Relaxed surfaces of CaSn2O3 (Pnma)

Miller indices refer to the conventional cell with roughly a = 5.8 Å, b = 13.8 Å, c = 5.4 Å. A slab's termination, or an adsorbate's site, needn't be the most stable one. Unless it was free, the lattice is the bulk crystal's, which may come from another functional.

A (010) slab (4 Ca, 12 O and 8 Sn atoms), relaxed in r2SCAN+rVV10:
24
Lattice="5.387 0 0 0 5.7217 0 0 0 26.0924" pbc="T T F"
Sn 0.038 1.338 7.515
Sn 2.656 4.199 7.515
O 3.882 0.039 8.041
O 4.199 2.9 8.041
Ca 2.899 1.555 9.549
Ca 5.182 4.415 9.549
O 0.646 1.038 9.563
O 2.047 3.899 9.563
O 3.876 0.034 11.045
O 4.205 2.895 11.045
Sn 0.016 1.33 11.61
Sn 2.678 4.191 11.61
Sn 2.709 1.531 14.483
Sn 5.371 4.392 14.483
O 1.182 2.827 15.047
O 1.511 5.687 15.047
Ca 0.205 1.306 16.543
O 3.34 1.823 16.53
Ca 2.488 4.167 16.543
O 4.741 4.684 16.53
O 1.188 2.822 18.051
O 1.505 5.683 18.051
Sn 2.731 1.523 18.577
Sn 5.349 4.384 18.577
